Relaxed structures from a DFT study of an O vacancy near the interface of amorphous Al2O3 on amorphous In3GaZn2O8

They can include metastable forms and reference structures, such as a clean host or a free molecule. Learned potentials proposed many of the starting structures, and made any amorphous part.

A periodic cell (Al52Ga10In30O157Zn20), relaxed in HSE06:
269
Lattice="11 0 0 0 11 0 0 0 26.1985" pbc="T T T"
O 0.327 10.045 0.192
O 7.557 9.487 0.257
In 8.209 3.55 0.384
O 5.52 7.187 0.605
In 2.56 3.749 0.675
Zn 3.61 0.336 0.772
Zn 6.944 0.255 0.794
O 9.205 5.188 1.022
Ga 5.726 5.302 1.04
O 6.002 3.205 1.128
In 3.455 7.46 1.108
O 1.309 7.716 1.135
In 9.405 9.099 1.073
O 3.859 5.217 1.423
In 0.073 6.021 1.406
Zn 0.037 2.394 1.607
O 9.163 2.272 1.687
O 3.27 9.667 1.744
O 3.305 2.029 1.921
Zn 1.332 9.721 1.943
O 1.035 3.95 2.272
O 5.868 0.138 2.418
O 9.467 7.492 2.395
O 0.865 0.785 2.571
O 8.87 10.5 2.579
Zn 8.454 5.73 2.734
In 5.368 2.134 2.766
O 6.513 5.674 2.752
O 3.913 7.262 3.157
Zn 4.137 5.171 3.426
Ga 10.332 0.076 3.517
Ga 2.35 1.531 3.476
Zn 8.877 2.707 3.526
O 0.572 6.489 3.598
O 0.259 9.431 3.635
In 4.252 9.433 3.586
O 7.166 1.961 3.95
O 9.437 4.492 4.019
Ga 10.209 7.727 4.105
In 7.259 10.701 4.145
O 4.74 3.5 4.178
O 6.133 8.934 4.19
O 3.517 0.332 4.292
In 0.649 4.424 4.305
Zn 2.313 7.088 4.298
O 10.039 1.481 4.611
In 6.427 6.908 4.585
O 2.669 5.255 4.832
O 1.774 2.569 4.886
O 8.54 7.139 4.986
O 2.936 8.685 5.234
Zn 1.183 9.48 5.393
In 6.31 2.884 5.614
O 8.825 10.172 5.585
O 6.857 4.998 5.678
O 10.835 8.09 5.887
Zn 4.33 0.506 6.043
O 6.35 0.492 5.989
In 8.961 4.973 6.054
In 3.111 3.876 6.225
O 0.11 4.854 6.278
O 5.166 6.94 6.267
In 9.151 1.048 6.48
Zn 1.161 1.586 6.527
O 4.518 2.391 6.61
O 8.11 2.947 6.75
In 8.879 8.403 6.822
O 1.157 10.652 6.875
Zn 0.37 6.57 7.064
In 3.886 8.252 7.121
Zn 5.855 5.467 7.309
O 10.595 2.035 7.49
O 9.342 6.412 7.632
O 4.319 10.282 7.597
O 2.124 2.816 7.756
O 1.778 7.757 7.865
O 7.179 8.738 7.96
In 6.443 10.754 7.996
O 4.165 4.707 8.078
Ga 0.93 9.465 8.229
O 8.363 0.553 8.395
In 4.006 2.526 8.701
In 7.778 2.77 8.848
O 10.18 9.142 8.795
O 5.956 1.709 8.929
O 6.818 4.817 8.916
In 0.364 2.997 9.111
Zn 8.631 5.588 9.244
O 4.373 8.016 9.213
O 9.431 3.834 9.71
Zn 2.256 7.509 9.816
O 1.833 9.636 9.836
In 6.552 8.135 9.854
In 3.969 10.085 9.852
O 3.292 1.042 9.973
In 4.799 5.212 10.041
In 9.27 0.085 10.184
O 6.078 10.16 10.167
O 10.889 1.294 10.332
Ga 10.132 8.058 10.344
O 1.79 3.771 10.392
O 8.488 7.193 10.403
O 0.506 6.917 10.634
Zn 1.544 0.436 10.662
O 4.593 3.262 10.71
Zn 5.948 1.647 10.927
O 7.967 1.676 10.884
O 3.188 6.321 11.048
O 5.986 6.515 11.128
O 9.824 9.517 11.523
Ga 2.962 2.825 11.57
In 1.392 5.338 11.846
In 9.2 2.976 11.879
O 3.713 9.533 12.016
Zn 7.838 6.417 12.153
O 2.098 1.355 12.304
In 4.463 7.482 12.289
O 10.829 4 12.428
O 7.935 4.552 12.615
O 5.35 1.22 12.694
O 6.203 8.542 12.735
O 2.887 4.148 12.847
Zn 5.506 10.332 12.808
O 10.022 1.419 13.309
Ga 9.903 8.976 13.307
O 8.675 7.594 13.508
Ga 0.842 1.458 13.6
In 2.453 9.445 13.662
O 0.607 8.398 13.75
O 0.858 5.689 13.997
O 3.397 7.525 14.011
Ga 5.9 2.041 14.213
Al 10.944 4.228 14.152
O 5.673 3.885 14.258
Al 7.515 4.218 14.295
Zn 3.843 4.482 14.382
O 7.705 2.419 14.464
In 7.109 8.513 14.604
O 1.356 10.971 14.563
O 0.933 2.899 14.739
O 6.348 10.462 14.691
O 9.415 9.945 14.828
O 9.434 4.5 15.032
Al 0.73 7.096 14.953
In 9.141 1.089 15.213
O 7.271 5.699 15.372
O 3.047 9.377 15.729
O 5.249 1.578 15.937
O 4.043 5.771 15.92
O 10.188 7.261 15.866
Al 3.625 7.63 15.859
Al 8.964 5.964 15.96
O 5.61 7.683 15.959
O 1.906 6.871 16.215
Al 6.148 0.071 16.307
O 3.007 3.531 16.286
Al 9.753 8.971 16.306
Al 1.816 10.534 16.268
Al 5.761 5.861 16.408
Al 1.213 2.651 16.497
O 8.064 8.491 16.624
O 10.378 2.077 16.682
Al 2.371 5.192 16.708
O 7.828 0.419 16.797
O 2.041 1.153 16.886
O 0.277 9.732 16.935
Al 4.541 2.88 16.957
O 0.643 4.316 17.054
O 5.734 4.19 17.236
Al 9.777 3.584 17.415
O 5.487 9.857 17.405
O 8.89 5.168 17.542
Al 6.527 8.287 17.496
O 8.041 2.902 17.849
O 3.832 7.761 17.871
O 6.619 6.421 17.972
Al 7.263 4.474 18.124
O 2.579 10.276 18.217
Al 4.07 9.415 18.345
Al 7.917 1.244 18.352
O 4.199 2.051 18.453
O 2.531 5.312 18.459
Al 2.538 1.152 18.71
Al 0.817 9.634 18.671
O 1.419 2.58 18.828
Al 2.681 6.975 18.951
Al 1.09 4.38 19.093
O 6.463 0.645 19.169
O 10.198 3.507 19.205
O 1.305 8.017 19.158
O 6.802 8.568 19.25
O 10.136 9.109 19.275
O 9.329 0.9 19.369
O 0.029 5.768 19.472
O 0.776 0.205 19.583
Al 10.885 1.861 19.562
Al 7.196 6.838 19.695
O 7.481 4.776 19.881
Al 10.651 7.46 19.922
Al 5.066 1.594 19.966
Al 9.417 5.062 19.968
O 8.908 6.834 20.037
O 4.506 9.399 20.142
Al 6.364 10.03 20.289
Al 9.476 10.373 20.269
O 3.336 0.925 20.395
O 3.389 6.809 20.551
O 1.83 4.322 20.916
O 5.895 6.43 20.861
O 5.852 2.9 20.991
O 7.96 10.245 21.067
O 0.431 1.899 21.295
Al 6.125 4.69 21.338
Al 4.794 7.807 21.285
O 5.552 0.423 21.376
Al 0.951 0.18 21.48
Al 3.796 10.552 21.468
O 9.792 4.665 21.649
O 0.141 7.452 21.635
O 2.109 9.827 21.586
Al 2.901 5.534 21.66
O 10.407 10.395 21.745
O 6.136 8.842 21.946
Al 1.342 3.111 22.1
Al 6.471 1.73 22.321
O 4.326 4.677 22.318
Al 1.705 8.152 22.428
Al 0.065 5.774 22.527
O 3.634 8.153 22.643
O 8.113 2.36 22.713
Al 7.525 9.61 22.652
O 1.832 6.298 22.829
O 7.103 4.941 22.863
O 2.729 2.416 23.012
Al 8.761 4.214 23.032
O 0.599 4.056 23.341
O 3.967 10.925 23.279
O 0.999 0.412 23.439
Al 10.414 9.989 23.439
Al 4.091 3.408 23.535
O 8.934 8.906 23.474
O 6.987 0.103 23.556
O 5.533 2.406 23.695
O 9.74 5.894 23.753
Al 2.632 0.851 23.881
O 0.727 8.81 23.87
Al 6.301 5.892 24.22
Al 4.223 7.724 24.245
Al 8.533 1.554 24.255
Al 5.381 10.786 24.343
Al 9.168 7.379 24.426
O 9.802 0.336 24.548
O 9.312 3.386 24.62
O 5.348 9.089 24.824
O 7.48 7.13 24.859
Al 0.054 3.815 24.973
Al 0.513 0.581 25.344
O 3.953 3.38 25.314
O 2.815 7.923 25.328
O 6.468 4.677 25.548
O 2.332 0.586 25.553
O 7.43 1.814 25.633
Al 5.649 2.591 25.581
Al 1 8.369 25.61
O 5.168 0.762 25.819
O 0.434 2.296 25.849
O 10.223 7.758 25.782
Al 6.517 8.243 25.848
O 0.982 4.918 25.988

A periodic cell (Al104Ga20In60O315Zn40, charge +2), relaxed in HSE06:
539
Lattice="11 11 0 -11 11 0 0 0 26.1985" pbc="T T T"
O 7.465 9.413 0.246
O -3.416 9.478 0.229
O 0.29 10.074 0.176
O 5.398 7.14 0.284
In -2.792 14.439 0.368
O 0.324 21.094 0.351
In -2.807 3.463 0.536
In 2.621 3.759 0.656
O -5.454 7.185 0.662
In 2.611 14.712 0.696
Zn 6.838 11.159 0.837
Zn -7.452 11.296 0.758
Zn 3.515 11.384 0.756
Ga -5.218 16.366 0.91
O -1.638 5.059 1.042
O -4.971 14.178 0.995
O -1.599 15.977 1.036
Ga -5.25 5.305 1.086
In 3.471 7.565 1.056
O 1.325 7.711 1.085
In -1.609 8.964 1.055
In 3.464 18.449 1.091
O 1.302 18.688 1.128
In -1.691 20.056 1.132
Zn -3.488 11.309 1.17
O 5.999 14.146 1.188
O 3.917 5.239 1.368
O 3.88 16.206 1.442
In 0.188 5.987 1.464
In 0.168 16.953 1.464
Zn -0.078 13.38 1.58
O -2 13.071 1.702
O -1.797 2.219 1.819
Zn 0.05 2.531 1.803
O -7.739 9.651 1.76
O 3.24 9.728 1.75
Zn 1.308 9.767 1.941
O -7.686 13.009 1.882
O 3.305 13.037 1.964
Zn 1.335 20.611 2.032
O 1.134 4.054 2.303
O 1.014 14.862 2.27
O -1.454 7.41 2.394
O -5.02 11.137 2.387
O -1.538 18.416 2.383
O -2.13 10.434 2.522
O 5.828 11.102 2.497
O 8.84 10.468 2.612
O -10.119 11.83 2.609
O 0.814 11.786 2.552
O -4.453 16.743 2.628
Zn -2.523 16.658 2.64
O -4.386 5.651 2.746
Zn -2.45 5.663 2.734
In -5.582 13.11 2.679
In 5.339 13.11 2.839
O 3.962 7.313 3.085
O -7.132 7.24 3.151
Zn 4.181 5.148 3.35
Ga -0.705 11.039 3.533
Ga 10.338 11.091 3.477
Ga -8.599 12.536 3.491
Ga 2.297 12.524 3.478
Zn -2.144 13.686 3.548
Zn 4.102 16.179 3.452
O 0.654 6.521 3.641
In -6.772 9.381 3.612
O 0.254 9.425 3.635
In 4.297 9.492 3.564
O 0.559 17.449 3.601
O 0.219 20.417 3.645
Zn -2.12 2.686 3.656
O -3.836 12.928 3.968
O 7.153 12.946 3.99
O -1.581 15.461 3.993
O -1.481 4.469 4.071
Ga -0.745 7.715 4.127
O -6.207 14.474 4.061
Ga -0.825 18.678 4.117
O -4.879 8.894 4.186
O 6.156 8.922 4.189
In -3.802 10.68 4.215
In 7.273 10.686 4.221
O 4.757 14.541 4.221
In 0.731 4.464 4.349
Zn 2.424 7.099 4.302
O -7.439 11.319 4.278
O 3.492 11.352 4.305
In 0.626 15.374 4.321
Zn 2.281 18.07 4.325
In -4.509 6.871 4.585
In 6.437 6.901 4.558
O -0.965 12.471 4.593
O -0.965 1.416 4.661
O 2.774 5.261 4.823
O 2.628 16.236 4.835
O 1.803 2.583 4.894
O 1.756 13.56 4.894
O -2.412 7.157 4.979
O -2.467 18.117 5.003
O -8.101 8.678 5.233
O 2.996 8.704 5.235
Zn 1.235 9.472 5.385
Zn 1.135 20.468 5.41
O -2.164 10.181 5.538
In -4.726 13.895 5.582
O -4.172 15.994 5.639
O -4.069 4.99 5.694
O 8.797 10.14 5.675
In 6.323 13.878 5.662
O -0.135 8.109 5.911
O -0.171 19.049 5.878
O -4.668 11.482 6.018
O 6.331 11.472 6.024
In -2.069 15.971 6.038
In -1.972 4.92 6.11
Zn -6.683 11.509 6.057
Zn 4.314 11.492 6.063
O -5.851 6.89 6.208
In 3.13 14.868 6.217
In 3.069 3.94 6.315
O 0.211 4.867 6.323
O 5.197 6.959 6.274
O 0.066 15.834 6.273
Zn 1.169 1.596 6.531
In -1.863 12.057 6.47
Zn 1.168 12.576 6.541
In 9.197 11.996 6.556
O -6.512 13.417 6.578
O 4.519 13.376 6.617
O -2.917 13.945 6.731
O -2.87 2.917 6.773
In -2.09 8.4 6.816
O 1.175 10.648 6.865
O -9.896 10.656 6.882
In -2.126 19.376 6.881
Zn 0.406 6.595 7.096
In -7.113 8.205 7.1
In 3.926 8.265 7.148
Zn 0.354 17.543 7.069
Zn -5.123 5.467 7.298
Zn -5.14 16.476 7.306
O -0.398 2.121 7.462
O -0.412 13.021 7.485
O -1.619 6.393 7.638
O -6.682 10.238 7.575
O 4.315 10.298 7.639
O -1.682 17.381 7.637
O 2.123 13.822 7.748
O 2.13 2.797 7.798
O 1.812 7.774 7.877
O -3.811 8.706 7.914
O 1.786 18.725 7.851
O 7.175 8.743 8.032
In -4.558 10.725 8.004
In 6.454 10.754 8.034
O 4.156 4.721 8.083
O 4.181 15.703 8.054
Ga 0.937 9.47 8.224
Ga 0.932 20.436 8.223
O -2.638 11.532 8.38
O 8.381 11.558 8.466
In -6.978 13.494 8.695
In 4.002 13.529 8.7
O -0.81 20.057 8.745
O -0.815 9.135 8.79
In -3.229 13.757 8.836
O -4.165 4.83 8.908
O -5.041 12.687 8.925
O 5.962 12.716 8.932
In 7.78 13.779 8.872
O -4.203 15.796 8.909
In 0.36 2.993 9.136
In 0.351 13.991 9.101
O -6.596 7.954 9.177
Zn -2.395 16.57 9.25
Zn -2.349 5.589 9.257
O 4.383 8.036 9.253
O -1.583 14.818 9.707
O -1.571 3.834 9.753
Zn 2.264 7.522 9.831
In -4.437 8.088 9.807
O -9.16 9.591 9.829
O 1.824 9.653 9.837
In -7.02 10.024 9.826
Zn 2.225 18.475 9.81
In 6.548 8.158 9.936
In 3.953 10.112 9.87
O -7.673 11.977 9.928
In 4.788 5.211 10.048
O 3.266 12.081 10.009
In 4.784 16.222 10.02
O -4.904 10.107 10.147
O 6.063 10.198 10.223
In -1.751 11.073 10.185
O -0.078 1.255 10.295
Ga -0.863 8.065 10.35
In 9.248 11.126 10.285
O -0.144 12.301 10.343
Ga -0.879 19.025 10.314
O 1.748 3.798 10.429
O -2.506 7.193 10.407
O 1.783 14.734 10.385
O -2.524 18.168 10.414
O 0.509 6.928 10.643
Zn -9.414 11.424 10.628
O 0.488 17.878 10.632
Zn 1.502 11.424 10.675
O -6.431 14.249 10.697
O 4.597 14.276 10.695
Zn -5.068 12.648 10.928
O -3.049 12.661 10.88
Zn 5.938 12.685 10.932
O 7.956 12.719 10.937
O 3.179 17.307 11.04
O 3.181 6.324 11.057
O -5.012 6.5 11.121
O 5.982 6.483 11.159
O -1.18 9.513 11.536
Ga 2.966 13.759 11.542
O -1.176 20.494 11.495
Ga -8.055 13.872 11.582
In 1.395 16.294 11.837
In -1.826 3.035 11.932
In 1.369 5.364 11.881
In -1.786 13.937 11.871
O -7.259 9.503 11.991
O 3.705 9.54 12.015
Zn -3.176 6.462 12.169
Zn -3.15 17.362 12.155
In -6.53 7.452 12.284
In 4.457 7.486 12.287
O 2.091 12.297 12.32
O -8.887 12.373 12.267
O -0.179 14.983 12.442
O -0.217 4.062 12.516
O -3.037 15.511 12.648
O -3.062 4.609 12.691
O -4.784 8.505 12.748
O 6.22 8.562 12.674
Zn 5.521 10.348 12.715
O -5.628 12.187 12.696
O 5.303 12.235 12.681
O 2.907 4.191 12.849
Zn -5.468 10.301 12.775
O 2.872 15.085 12.821
O -0.968 1.422 13.268
Ga -1.073 8.97 13.322
O -0.973 12.381 13.312
Ga -1.079 19.937 13.27
O -2.299 7.583 13.547
O -2.321 18.573 13.486
Ga 0.854 1.463 13.564
In -8.54 9.425 13.619
Ga 0.841 12.43 13.612
In 2.482 9.494 13.689
O 0.619 19.368 13.723
O 0.637 8.418 13.761
O 0.886 5.709 14.024
O 3.429 7.585 14.023
O 0.889 16.651 14.009
O 3.381 18.504 13.99
Al -0.023 4.253 14.245
Ga -5.065 12.988 14.22
Ga 5.881 13.001 14.214
Al -0.045 15.203 14.163
Al -3.613 4.209 14.298
O -5.303 14.832 14.279
O 5.613 14.848 14.253
Al -3.472 15.177 14.32
Zn 3.88 4.431 14.387
O 7.695 13.432 14.442
Zn 3.777 15.42 14.382
In 7.129 8.549 14.545
O -9.631 10.959 14.504
O -3.269 13.383 14.494
In -3.881 8.512 14.605
O 6.382 10.513 14.631
O 1.348 10.97 14.624
O 0.999 2.897 14.7
O -4.615 10.463 14.689
O 0.945 13.874 14.742
O 9.437 9.94 14.769
O -1.573 9.924 14.857
Al 0.752 18.076 14.935
Al 0.776 7.121 14.969
O -1.525 15.455 15.106
In -1.828 12.062 15.227
In 9.152 12.074 15.159
O -1.482 4.464 15.282
O -3.739 5.652 15.401
O -3.696 16.663 15.385
O -7.933 9.372 15.692
Al -7.384 7.617 15.83
O 3.093 9.418 15.776
O -0.79 18.25 15.844
O 4.1 5.796 15.899
O -0.757 7.261 15.887
O -5.389 7.662 15.939
Al 3.672 7.666 15.855
O 5.653 7.695 15.927
O 4.016 16.755 15.884
Al -2.07 6.057 16.015
O -5.705 12.559 15.962
O 5.245 12.571 15.952
Al -2.011 16.958 15.974
O 1.974 6.926 16.211
Al -9.163 10.54 16.205
O 1.905 17.867 16.223
Al -1.211 19.972 16.246
O 3.079 3.555 16.267
Al -1.221 8.952 16.323
Al 1.819 10.528 16.323
Al -4.814 11.052 16.312
Al 6.176 11.081 16.265
O 3.002 14.504 16.288
Al -5.286 5.845 16.401
Al 5.806 5.876 16.41
Al 1.267 2.678 16.461
O 8.101 8.499 16.55
Al 1.234 13.621 16.493
O -0.595 2.111 16.599
O -2.9 8.355 16.621
Al 2.484 5.252 16.669
O -0.594 13.041 16.695
Al 2.369 16.176 16.7
O -3.131 11.359 16.824
O 7.853 11.429 16.758
O -8.924 12.16 16.817
O 0.735 4.43 16.863
O 0.302 20.742 16.878
O 0.281 9.71 17.005
O 2.052 12.141 16.95
Al 4.514 13.842 16.997
Al -6.41 13.88 16.952
Al -1.365 3.632 17.126
O 0.663 15.284 17.062
O 5.665 15.192 17.248
O 5.524 9.864 17.341
O -5.245 15.208 17.263
Al 6.581 8.319 17.435
O -5.473 9.829 17.398
Al -1.194 14.581 17.369
Al -4.469 8.242 17.489
O -2.149 5.254 17.605
O -2.071 16.175 17.574
O 7.981 13.95 17.688
O -7.157 7.747 17.845
O -2.939 13.892 17.805
O 3.871 7.758 17.886
O -4.433 6.407 17.98
O -4.332 17.451 17.96
Al -3.796 4.503 18.096
Al -3.703 15.467 18.127
O -8.389 10.286 18.166
Al -6.921 9.404 18.295
Al 4.106 9.438 18.28
O 2.575 10.252 18.27
Al -3.063 12.244 18.344
Al 7.916 12.309 18.285
O -6.803 13.048 18.444
O 2.553 16.294 18.449
O 2.509 5.349 18.462
O 4.179 13.026 18.513
O 1.463 2.711 18.642
Al -8.475 12.172 18.637
Al 0.85 20.671 18.612
Al 0.928 4.468 18.682
Al 0.847 9.611 18.74
Al 2.538 12.13 18.788
O -0.809 3.567 18.941
O 1.437 13.567 18.902
Al 2.671 17.968 18.91
Al 2.756 6.985 19.025
O 6.475 11.71 19.138
Al 1.112 15.371 19.098
O 1.311 19.038 19.088
O -4.168 8.547 19.24
O 6.942 8.644 19.152
O -4.532 11.66 19.169
O 9.383 12.017 19.236
O -0.789 14.505 19.181
O 1.337 7.988 19.26
O -0.818 20.193 19.262
Al -0.076 1.985 19.396
O -0.827 9.067 19.373
O -10.153 11.343 19.399
O -1.678 11.903 19.403
O 0.016 5.739 19.466
O 0.079 16.79 19.453
O 0.765 11.199 19.649
Al -0.109 12.868 19.582
Al -3.718 17.933 19.644
Al -3.806 6.813 19.71
O -3.555 4.759 19.85
Al -1.637 5.017 19.84
Al -5.957 12.595 19.947
O -3.449 15.731 19.877
Al -1.542 16.084 19.885
Al -0.316 18.507 19.869
Al -0.329 7.405 19.955
O 4.644 9.461 20.01
Al 5.053 12.561 20.026
O -2.029 17.851 19.98
O -2.085 6.803 20.096
O -6.482 9.413 20.091
Al -4.642 10.021 20.24
Al 6.468 10.106 20.2
Al 9.532 10.523 20.181
Al -1.521 10.372 20.289
O -7.709 11.937 20.405
O 3.318 11.864 20.488
O 3.363 17.813 20.527
O 3.526 6.918 20.619
O 6.01 6.455 20.812
O -5.112 6.416 20.869
O 1.791 15.345 20.929
O 8.024 10.566 20.992
O -5.16 13.938 20.985
O 5.894 13.856 21.024
O 0.637 2.127 21.076
Al 5.041 7.952 21.111
O -3.055 10.202 21.067
Al -6.248 7.782 21.243
Al -9.893 11.35 21.27
Al 6.079 15.662 21.343
Al -4.746 15.752 21.338
O -8.924 9.819 21.419
Al -7.235 10.504 21.438
O -5.456 11.429 21.366
O 5.558 11.384 21.416
O 0.376 12.932 21.351
O -1.279 4.486 21.523
O 1.715 4.825 21.606
O 2.037 9.799 21.643
Al 3.837 10.446 21.562
O 10.511 10.641 21.594
Al 0.945 11.223 21.552
O -1.17 15.644 21.592
O 0.119 18.521 21.595
O 0.292 7.18 21.692
O 6.536 8.798 21.685
Al 2.877 16.544 21.65
O -0.599 10.385 21.776
Al 3.115 5.833 21.934
O -4.932 8.806 21.908
Al 1.282 14.182 22.135
Al 1.409 3.164 22.221
Al -4.586 12.753 22.235
O 4.314 15.629 22.203
Al 0.007 5.463 22.336
Al 1.51 8.254 22.399
O 4.179 8.816 22.392
Al 6.506 12.704 22.36
Al 1.66 19.224 22.358
O 4.501 4.839 22.453
Al 7.641 9.804 22.53
Al -0.002 16.854 22.503
O -7.421 8.232 22.586
Al -3.519 9.458 22.591
O -2.835 13.049 22.71
Al -2.158 14.729 22.723
O 8.164 13.327 22.778
O -3.639 15.75 22.773
O 1.79 17.34 22.803
O -3.882 4.869 22.861
Al -2.231 4.116 23.009
O -9.886 11.582 23.125
O -8.148 13.537 23.059
O 2.675 13.577 23.087
O 2.665 7.051 23.173
O -7.07 10.91 23.246
Al -0.35 21.344 23.311
O 0.436 3.928 23.44
O -2.105 8.758 23.367
O 9.09 9.305 23.38
Al -0.707 9.897 23.428
O 3.871 11.068 23.417
O 0.449 15.107 23.357
O 6.954 11.135 23.549
O 0.985 11.48 23.498
O -1.279 5.804 23.623
O -4.052 10.885 23.607
Al -6.752 14.489 23.564
Al 4.129 14.483 23.551
O -5.367 13.388 23.691
O 5.56 13.436 23.725
O -1.329 17.265 23.666
Al -8.367 11.918 23.845
O 0.746 19.97 23.848
O 0.614 8.812 23.851
Al 3.784 8.343 24.005
Al 2.572 12.052 23.986
O -6.11 6.322 24.184
Al -6.943 7.812 24.216
Al -2.78 12.015 24.212
Al -4.524 5.726 24.293
Al -5.704 10.67 24.346
Al 5.367 10.846 24.338
Al -3.043 16.541 24.323
Al -1.691 18.837 24.283
Al -1.821 7.272 24.369
Al 8.611 12.635 24.362
O -1.302 11.158 24.532
O -1.872 14.955 24.524
O 10.004 11.524 24.594
O -3.373 18.296 24.645
O -1.739 3.393 24.732
O 5.304 9.092 24.693
O -5.687 8.991 24.805
O -3.51 7.086 24.86
Al -0.079 14.919 25.006
Al -0.011 3.854 25.114
Al 0.374 11.634 25.314
O -6.907 14.434 25.323
O 4.006 14.384 25.341
O 2.747 8.47 25.383
O 2.751 19.054 25.354
O -8.757 11.597 25.497
Al 6.491 8.2 25.645
Al 0.93 8.465 25.627
O -3.563 12.685 25.613
Al -5.378 13.371 25.588
Al 5.668 13.568 25.625
Al 0.974 19.491 25.632
Al 0.478 0.669 25.684
O -4.416 4.609 25.658
O -0.79 7.724 25.721
O -5.988 11.699 25.728
O 2.164 11.957 25.672
O 7.444 12.738 25.706
O -4.069 15.92 25.66
O -0.081 13.304 25.767
O -0.787 18.934 25.766
Al -4.483 8.224 25.859
O 5.137 11.742 25.86
O 1.071 4.968 25.961
O 1.043 15.851 25.992
O 0.46 2.397 26.056
